Relaxed structures from a DFT study of CuCl adsorbed on Al-terminated θ-CuAl2(001)

They can include metastable forms and reference structures, such as a clean host or a free molecule. Learned potentials proposed many of the starting structures, and made any amorphous part.

A slab (Al64ClCu25), relaxed in rev-vdW-DF2 with the first 48 atoms held:
90
Lattice="12.0884 0 0 0 12.0884 0 0 0 22.5" pbc="T T F"
Al 3.979 0.957 6
Al 10.023 0.957 6
Al 0.957 2.065 6
Al 7.001 2.065 6
Al 5.088 3.979 6
Al 11.132 3.979 6
Al 2.065 5.088 6
Al 8.11 5.088 6
Al 3.979 7.001 6
Al 10.023 7.001 6
Al 0.957 8.11 6
Al 7.001 8.11 6
Al 5.088 10.023 6
Al 11.132 10.023 6
Al 2.065 11.132 6
Al 8.11 11.132 6
Cu 0 0 7.218
Cu 6.044 0 7.218
Cu 3.022 3.022 7.218
Cu 9.066 3.022 7.218
Cu 0 6.044 7.218
Cu 6.044 6.044 7.218
Cu 3.022 9.066 7.218
Cu 9.066 9.066 7.218
Al 2.065 0.957 8.435
Al 8.11 0.957 8.435
Al 5.088 2.065 8.435
Al 11.132 2.065 8.435
Al 0.957 3.979 8.435
Al 7.001 3.979 8.435
Al 3.979 5.088 8.435
Al 10.023 5.088 8.435
Al 2.065 7.001 8.435
Al 8.11 7.001 8.435
Al 5.088 8.11 8.435
Al 11.132 8.11 8.435
Al 0.957 10.023 8.435
Al 7.001 10.023 8.435
Al 3.979 11.132 8.435
Al 10.023 11.132 8.435
Cu 0 0 9.653
Cu 6.044 0 9.653
Cu 3.022 3.022 9.653
Cu 9.066 3.022 9.653
Cu 0 6.044 9.653
Cu 6.044 6.044 9.653
Cu 3.022 9.066 9.653
Cu 9.066 9.066 9.653
Al 3.977 0.941 10.81
Al 10.016 0.949 10.827
Al 0.947 2.097 10.808
Al 6.984 2.08 10.823
Al 5.088 3.979 10.832
Al 11.143 3.99 10.824
Al 2.07 5.105 10.784
Al 8.115 5.101 10.814
Al 3.962 6.987 10.81
Al 10.013 6.999 10.823
Al 6.966 8.129 10.809
Al 11.16 10.015 10.797
Al 2.077 11.136 10.824
Al 8.121 11.144 10.812
Al 0.953 8.102 10.861
Al 5.067 10.034 10.854
Cu 2.977 9.014 12.05
Cu 0.012 0.04 12.121
Cu 3.025 3.02 12.113
Cu 9.068 3.018 12.131
Cu 6.016 6.056 12.136
Cu 9.049 9.07 12.115
Cu 6.035 12.081 12.139
Cu 12.083 6.09 12.155
Al 3.847 5.182 13.048
Al 2.152 0.9 13.055
Al 8.171 0.889 13.091
Al 5.114 2.092 13.113
Al 11.218 2.172 13.083
Al 0.994 4.037 13.142
Al 6.963 3.951 13.104
Al 9.973 5.129 13.103
Al 8.114 6.979 13.099
Al 11.174 8.238 13.075
Al 6.953 9.974 13.087
Al 10.043 11.132 13.122
Al 5.061 8.114 13.207
Al 0.964 10.115 13.216
Al 4.039 11.115 13.309
Al 1.967 7.002 13.408
Cu 3.063 9.195 14.442
Cl 1.947 7.579 15.676

A slab (Al64ClCu25), relaxed in rev-vdW-DF2 with the first 48 atoms held:
90
Lattice="12.0884 0 0 0 12.0884 0 0 0 22.5" pbc="T T F"
Al 3.979 0.957 6
Al 10.023 0.957 6
Al 0.957 2.065 6
Al 7.001 2.065 6
Al 5.088 3.979 6
Al 11.132 3.979 6
Al 2.065 5.088 6
Al 8.11 5.088 6
Al 3.979 7.001 6
Al 10.023 7.001 6
Al 0.957 8.11 6
Al 7.001 8.11 6
Al 5.088 10.023 6
Al 11.132 10.023 6
Al 2.065 11.132 6
Al 8.11 11.132 6
Cu 0 0 7.218
Cu 6.044 0 7.218
Cu 3.022 3.022 7.218
Cu 9.066 3.022 7.218
Cu 0 6.044 7.218
Cu 6.044 6.044 7.218
Cu 3.022 9.066 7.218
Cu 9.066 9.066 7.218
Al 2.065 0.957 8.435
Al 8.11 0.957 8.435
Al 5.088 2.065 8.435
Al 11.132 2.065 8.435
Al 0.957 3.979 8.435
Al 7.001 3.979 8.435
Al 3.979 5.088 8.435
Al 10.023 5.088 8.435
Al 2.065 7.001 8.435
Al 8.11 7.001 8.435
Al 5.088 8.11 8.435
Al 11.132 8.11 8.435
Al 0.957 10.023 8.435
Al 7.001 10.023 8.435
Al 3.979 11.132 8.435
Al 10.023 11.132 8.435
Cu 0 0 9.653
Cu 6.044 0 9.653
Cu 3.022 3.022 9.653
Cu 9.066 3.022 9.653
Cu 0 6.044 9.653
Cu 6.044 6.044 9.653
Cu 3.022 9.066 9.653
Cu 9.066 9.066 9.653
Al 3.962 0.94 10.827
Al 10.014 0.967 10.815
Al 0.957 2.062 10.805
Al 7.005 2.099 10.798
Al 5.121 3.983 10.799
Al 11.138 3.981 10.788
Al 2.107 5.101 10.784
Al 3.989 6.992 10.814
Al 0.938 8.101 10.774
Al 7.004 8.116 10.788
Al 5.085 10.023 10.805
Al 11.123 10.004 10.774
Al 8.123 11.173 10.785
Al 8.134 5.112 10.903
Al 10.029 7.007 10.876
Al 2.052 11.118 10.88
Cu 6.028 0.037 12.115
Cu 3.06 3.006 12.115
Cu 9.077 3.082 12.149
Cu 0.035 6.05 12.096
Cu 6.104 6.054 12.149
Cu 9.073 9.102 12.096
Cu 2.943 9.063 12.167
Cu 12.085 12.01 12.167
Al 5.261 2.238 13.044
Al 2.094 0.926 13.122
Al 11.214 2.058 13.09
Al 1.033 3.959 13.1
Al 2.169 6.887 13.084
Al 5.08 8.191 13.091
Al 0.511 9.577 13.077
Al 6.98 10.099 13.099
Al 3.948 11.16 13.122
Al 9.909 11.237 13.084
Al 8.064 1.039 13.158
Al 4.061 5.043 13.157
Al 7.123 4.1 13.433
Al 10.465 4.748 13.379
Al 7.77 7.443 13.379
Al 10.656 7.634 13.566
Cu 9.15 6.128 14.851
Cl 7.597 4.574 15.654

A slab (Al64ClCu25), relaxed in rev-vdW-DF2 with the first 48 atoms held:
90
Lattice="12.0884 0 0 0 12.0884 0 0 0 22.5" pbc="T T F"
Al 3.979 0.957 6
Al 10.023 0.957 6
Al 0.957 2.065 6
Al 7.001 2.065 6
Al 5.088 3.979 6
Al 11.132 3.979 6
Al 2.065 5.088 6
Al 8.11 5.088 6
Al 3.979 7.001 6
Al 10.023 7.001 6
Al 0.957 8.11 6
Al 7.001 8.11 6
Al 5.088 10.023 6
Al 11.132 10.023 6
Al 2.065 11.132 6
Al 8.11 11.132 6
Cu 0 0 7.218
Cu 6.044 0 7.218
Cu 3.022 3.022 7.218
Cu 9.066 3.022 7.218
Cu 0 6.044 7.218
Cu 6.044 6.044 7.218
Cu 3.022 9.066 7.218
Cu 9.066 9.066 7.218
Al 2.065 0.957 8.435
Al 8.11 0.957 8.435
Al 5.088 2.065 8.435
Al 11.132 2.065 8.435
Al 0.957 3.979 8.435
Al 7.001 3.979 8.435
Al 3.979 5.088 8.435
Al 10.023 5.088 8.435
Al 2.065 7.001 8.435
Al 8.11 7.001 8.435
Al 5.088 8.11 8.435
Al 11.132 8.11 8.435
Al 0.957 10.023 8.435
Al 7.001 10.023 8.435
Al 3.979 11.132 8.435
Al 10.023 11.132 8.435
Cu 0 0 9.653
Cu 6.044 0 9.653
Cu 3.022 3.022 9.653
Cu 9.066 3.022 9.653
Cu 0 6.044 9.653
Cu 6.044 6.044 9.653
Cu 3.022 9.066 9.653
Cu 9.066 9.066 9.653
Al 3.967 0.945 10.791
Al 10.025 0.937 10.821
Al 0.964 2.083 10.819
Al 6.98 2.087 10.84
Al 11.162 3.963 10.81
Al 2.085 5.1 10.806
Al 8.121 5.099 10.792
Al 3.967 6.981 10.806
Al 10.013 6.988 10.813
Al 0.954 8.113 10.82
Al 6.983 8.102 10.819
Al 5.103 9.993 10.81
Al 11.149 10.005 10.808
Al 2.078 11.141 10.814
Al 8.129 11.129 10.821
Al 5.082 3.985 10.9
Cu 0.021 0.004 12.125
Cu 9.107 2.988 12.109
Cu 3.056 3.055 12.143
Cu 6.011 6.01 12.144
Cu 12.083 6.046 12.119
Cu 9.062 9.045 12.125
Cu 3.021 9.072 12.12
Cu 6.078 12.048 12.109
Al 2.117 0.945 13.103
Al 8.183 0.883 13.094
Al 5.081 1.931 13.126
Al 11.225 2.12 13.094
Al 0.98 3.994 13.134
Al 7.138 3.986 13.128
Al 9.997 5.101 13.093
Al 2.132 6.935 13.054
Al 8.122 6.949 13.103
Al 5.073 8.087 13.134
Al 11.162 8.141 13.098
Al 6.947 9.93 13.095
Al 0.925 9.992 13.098
Al 10.031 11.123 13.114
Al 3.965 11.159 13.093
Al 3.969 5.096 13.4
Cu 5.556 3.509 14.828
Cl 4.144 4.919 15.8

A slab (Al64ClCu25), relaxed in rev-vdW-DF2 with the first 48 atoms held:
90
Lattice="12.0884 0 0 0 12.0884 0 0 0 22.5" pbc="T T F"
Al 3.979 0.957 6
Al 10.023 0.957 6
Al 0.957 2.065 6
Al 7.001 2.065 6
Al 5.088 3.979 6
Al 11.132 3.979 6
Al 2.065 5.088 6
Al 8.11 5.088 6
Al 3.979 7.001 6
Al 10.023 7.001 6
Al 0.957 8.11 6
Al 7.001 8.11 6
Al 5.088 10.023 6
Al 11.132 10.023 6
Al 2.065 11.132 6
Al 8.11 11.132 6
Cu 0 0 7.218
Cu 6.044 0 7.218
Cu 3.022 3.022 7.218
Cu 9.066 3.022 7.218
Cu 0 6.044 7.218
Cu 6.044 6.044 7.218
Cu 3.022 9.066 7.218
Cu 9.066 9.066 7.218
Al 2.065 0.957 8.435
Al 8.11 0.957 8.435
Al 5.088 2.065 8.435
Al 11.132 2.065 8.435
Al 0.957 3.979 8.435
Al 7.001 3.979 8.435
Al 3.979 5.088 8.435
Al 10.023 5.088 8.435
Al 2.065 7.001 8.435
Al 8.11 7.001 8.435
Al 5.088 8.11 8.435
Al 11.132 8.11 8.435
Al 0.957 10.023 8.435
Al 7.001 10.023 8.435
Al 3.979 11.132 8.435
Al 10.023 11.132 8.435
Cu 0 0 9.653
Cu 6.044 0 9.653
Cu 3.022 3.022 9.653
Cu 9.066 3.022 9.653
Cu 0 6.044 9.653
Cu 6.044 6.044 9.653
Cu 3.022 9.066 9.653
Cu 9.066 9.066 9.653
Al 0.941 2.057 10.7
Al 11.123 3.962 10.7
Al 10.001 0.935 10.796
Al 3.951 0.996 10.816
Al 6.953 2.083 10.788
Al 5.077 3.978 10.792
Al 2.095 5.116 10.801
Al 8.16 5.09 10.822
Al 4.001 7.023 10.804
Al 10.062 6.972 10.816
Al 0.955 8.1 10.792
Al 7.008 8.136 10.837
Al 5.114 10.03 10.836
Al 11.149 9.976 10.789
Al 8.106 11.127 10.807
Al 2.068 11.183 10.822
Cu 6.018 0.022 12.134
Cu 9.024 3.002 12.114
Cu 6.159 6.086 12.122
Cu 9.089 9.04 12.135
Cu 3.064 9.181 12.121
Cu 12.068 12.05 12.116
Cu 2.924 3.167 12.217
Cu 0.145 5.946 12.216
Cu 0.316 3.336 12.709
Al 8.089 0.914 13.092
Al 5.01 2.09 13.148
Al 6.917 3.919 13.079
Al 4.147 5.215 13.082
Al 8.329 6.861 13.082
Al 2.193 7.168 13.081
Al 11.158 8.033 13.147
Al 5.138 8.161 13.122
Al 0.898 9.942 13.079
Al 6.991 10.013 13.125
Al 9.98 11.113 13.093
Al 3.843 11.347 13.082
Al 1.94 1.104 13.172
Al 10.175 4.955 13.175
Al 10.751 1.688 13.428
Al 1.715 4.737 14.017
Cl 1.583 4.613 16.156

A slab (Al64ClCu25), relaxed in rev-vdW-DF2 with the first 48 atoms held:
90
Lattice="12.0884 0 0 0 12.0884 0 0 0 22.5" pbc="T T F"
Al 3.979 0.957 6
Al 10.023 0.957 6
Al 0.957 2.065 6
Al 7.001 2.065 6
Al 5.088 3.979 6
Al 11.132 3.979 6
Al 2.065 5.088 6
Al 8.11 5.088 6
Al 3.979 7.001 6
Al 10.023 7.001 6
Al 0.957 8.11 6
Al 7.001 8.11 6
Al 5.088 10.023 6
Al 11.132 10.023 6
Al 2.065 11.132 6
Al 8.11 11.132 6
Cu 0 0 7.218
Cu 6.044 0 7.218
Cu 3.022 3.022 7.218
Cu 9.066 3.022 7.218
Cu 0 6.044 7.218
Cu 6.044 6.044 7.218
Cu 3.022 9.066 7.218
Cu 9.066 9.066 7.218
Al 2.065 0.957 8.435
Al 8.11 0.957 8.435
Al 5.088 2.065 8.435
Al 11.132 2.065 8.435
Al 0.957 3.979 8.435
Al 7.001 3.979 8.435
Al 3.979 5.088 8.435
Al 10.023 5.088 8.435
Al 2.065 7.001 8.435
Al 8.11 7.001 8.435
Al 5.088 8.11 8.435
Al 11.132 8.11 8.435
Al 0.957 10.023 8.435
Al 7.001 10.023 8.435
Al 3.979 11.132 8.435
Al 10.023 11.132 8.435
Cu 0 0 9.653
Cu 6.044 0 9.653
Cu 3.022 3.022 9.653
Cu 9.066 3.022 9.653
Cu 0 6.044 9.653
Cu 6.044 6.044 9.653
Cu 3.022 9.066 9.653
Cu 9.066 9.066 9.653
Al 2.081 5.078 10.701
Al 3.988 6.985 10.7
Al 3.96 0.909 10.788
Al 9.996 0.964 10.837
Al 0.954 2.117 10.822
Al 7.006 2.061 10.806
Al 5.109 3.958 10.796
Al 11.161 4.019 10.816
Al 8.158 5.106 10.788
Al 10.034 7 10.793
Al 0.924 8.142 10.797
Al 6.949 8.112 10.823
Al 5.048 9.994 10.816
Al 11.107 10.048 10.806
Al 2.066 11.121 10.793
Al 8.102 11.158 10.837
Cu 12.045 0.116 12.122
Cu 3.044 2.98 12.115
Cu 9.094 3.045 12.135
Cu 6.088 6.022 12.114
Cu 8.949 9.11 12.123
Cu 6.022 12.061 12.135
Cu 0.1 6.191 12.215
Cu 2.875 8.967 12.216
Cu 2.71 6.359 12.714
Al 2.122 0.875 13.079
Al 8.118 0.949 13.127
Al 5.132 2.045 13.093
Al 11.275 2.288 13.081
Al 7.023 3.935 13.093
Al 10.103 5.114 13.149
Al 8.194 6.942 13.08
Al 10.964 8.239 13.082
Al 6.775 9.878 13.082
Al 0.828 10.192 13.084
Al 3.953 11.055 13.146
Al 9.97 11.185 13.124
Al 1.09 4.132 13.177
Al 4.93 7.97 13.18
Al 4.361 4.707 13.43
Al 1.306 7.758 14.017
Cl 1.428 7.622 16.156

A slab (Al64ClCu25), relaxed in rev-vdW-DF2 with the first 48 atoms held:
90
Lattice="12.0884 0 0 0 12.0884 0 0 0 22.5" pbc="T T F"
Al 3.979 0.957 6
Al 10.023 0.957 6
Al 0.957 2.065 6
Al 7.001 2.065 6
Al 5.088 3.979 6
Al 11.132 3.979 6
Al 2.065 5.088 6
Al 8.11 5.088 6
Al 3.979 7.001 6
Al 10.023 7.001 6
Al 0.957 8.11 6
Al 7.001 8.11 6
Al 5.088 10.023 6
Al 11.132 10.023 6
Al 2.065 11.132 6
Al 8.11 11.132 6
Cu 0 0 7.218
Cu 6.044 0 7.218
Cu 3.022 3.022 7.218
Cu 9.066 3.022 7.218
Cu 0 6.044 7.218
Cu 6.044 6.044 7.218
Cu 3.022 9.066 7.218
Cu 9.066 9.066 7.218
Al 2.065 0.957 8.435
Al 8.11 0.957 8.435
Al 5.088 2.065 8.435
Al 11.132 2.065 8.435
Al 0.957 3.979 8.435
Al 7.001 3.979 8.435
Al 3.979 5.088 8.435
Al 10.023 5.088 8.435
Al 2.065 7.001 8.435
Al 8.11 7.001 8.435
Al 5.088 8.11 8.435
Al 11.132 8.11 8.435
Al 0.957 10.023 8.435
Al 7.001 10.023 8.435
Al 3.979 11.132 8.435
Al 10.023 11.132 8.435
Cu 0 0 9.653
Cu 6.044 0 9.653
Cu 3.022 3.022 9.653
Cu 9.066 3.022 9.653
Cu 0 6.044 9.653
Cu 6.044 6.044 9.653
Cu 3.022 9.066 9.653
Cu 9.066 9.066 9.653
Al 3.964 0.94 10.811
Al 10.007 0.955 10.81
Al 0.957 2.066 10.832
Al 5.106 3.944 10.809
Al 11.146 3.962 10.823
Al 2.079 5.093 10.814
Al 8.122 5.098 10.813
Al 3.977 6.991 10.824
Al 10.015 6.994 10.827
Al 0.968 8.121 10.824
Al 6.993 8.137 10.797
Al 11.163 10.013 10.808
Al 2.082 11.137 10.784
Al 8.114 11.143 10.824
Al 7.011 2.045 10.853
Al 5.08 10.018 10.86
Cu 5.992 12.043 12.049
Cu 12.085 0.003 12.113
Cu 3.033 2.994 12.136
Cu 9.058 3.014 12.139
Cu 6.048 6.026 12.115
Cu 12.084 6.046 12.131
Cu 9.107 9.079 12.121
Cu 3.068 9.061 12.155
Al 2.158 0.828 13.05
Al 11.158 2.092 13.112
Al 0.928 3.942 13.104
Al 6.95 3.929 13.086
Al 3.957 5.092 13.099
Al 9.956 5.149 13.091
Al 2.107 6.952 13.103
Al 8.11 7.02 13.122
Al 5.216 8.152 13.075
Al 11.239 8.197 13.083
Al 1.016 10.061 13.144
Al 9.964 11.22 13.054
Al 5.089 2.038 13.207
Al 7.094 10.029 13.217
Al 8.09 1.018 13.31
Al 3.977 11.036 13.405
Cu 6.169 0.038 14.441
Cl 4.549 11.012 15.673

A slab (Al64ClCu25), relaxed in rev-vdW-DF2 with the first 48 atoms held:
90
Lattice="12.0884 0 0 0 12.0884 0 0 0 22.5" pbc="T T F"
Al 3.979 0.957 6
Al 10.023 0.957 6
Al 0.957 2.065 6
Al 7.001 2.065 6
Al 5.088 3.979 6
Al 11.132 3.979 6
Al 2.065 5.088 6
Al 8.11 5.088 6
Al 3.979 7.001 6
Al 10.023 7.001 6
Al 0.957 8.11 6
Al 7.001 8.11 6
Al 5.088 10.023 6
Al 11.132 10.023 6
Al 2.065 11.132 6
Al 8.11 11.132 6
Cu 0 0 7.218
Cu 6.044 0 7.218
Cu 3.022 3.022 7.218
Cu 9.066 3.022 7.218
Cu 0 6.044 7.218
Cu 6.044 6.044 7.218
Cu 3.022 9.066 7.218
Cu 9.066 9.066 7.218
Al 2.065 0.957 8.435
Al 8.11 0.957 8.435
Al 5.088 2.065 8.435
Al 11.132 2.065 8.435
Al 0.957 3.979 8.435
Al 7.001 3.979 8.435
Al 3.979 5.088 8.435
Al 10.023 5.088 8.435
Al 2.065 7.001 8.435
Al 8.11 7.001 8.435
Al 5.088 8.11 8.435
Al 11.132 8.11 8.435
Al 0.957 10.023 8.435
Al 7.001 10.023 8.435
Al 3.979 11.132 8.435
Al 10.023 11.132 8.435
Cu 0 0 9.653
Cu 6.044 0 9.653
Cu 3.022 3.022 9.653
Cu 9.066 3.022 9.653
Cu 0 6.044 9.653
Cu 6.044 6.044 9.653
Cu 3.022 9.066 9.653
Cu 9.066 9.066 9.653
Al 3.926 0.929 10.816
Al 10.006 0.941 10.81
Al 0.952 2.07 10.806
Al 6.972 2.072 10.819
Al 5.086 3.971 10.825
Al 11.142 3.972 10.801
Al 2.075 5.11 10.802
Al 8.122 5.102 10.816
Al 3.97 6.99 10.807
Al 10.015 7 10.835
Al 0.952 8.146 10.803
Al 6.996 8.124 10.816
Al 5.094 10.014 10.821
Al 11.158 10.041 10.823
Al 8.113 11.14 10.815
Al 2.044 11.115 10.872
Cu 2.997 3.03 12.132
Cu 9.039 3.018 12.119
Cu 6.043 6.048 12.123
Cu 12.073 6.097 12.122
Cu 3.035 9.047 12.079
Cu 9.091 9.07 12.136
Cu 5.997 12.084 12.136
Cu 0.025 0.029 12.152
Al 8.115 0.913 13.102
Al 5.081 2.097 13.108
Al 11.12 2.139 13.074
Al 6.945 3.941 13.097
Al 0.891 4.036 13.079
Al 3.937 5.14 13.105
Al 9.996 5.103 13.108
Al 2.084 7.007 13.116
Al 8.147 6.964 13.102
Al 5.119 8.145 13.104
Al 11.29 8.286 13.053
Al 6.981 9.995 13.114
Al 3.871 11.18 13.102
Al 10.002 11.178 13.112
Al 1.775 1.335 13.437
Al 1.138 10.118 13.39
Cu 2.36 11.553 14.927
Cl 1.688 1.504 15.785
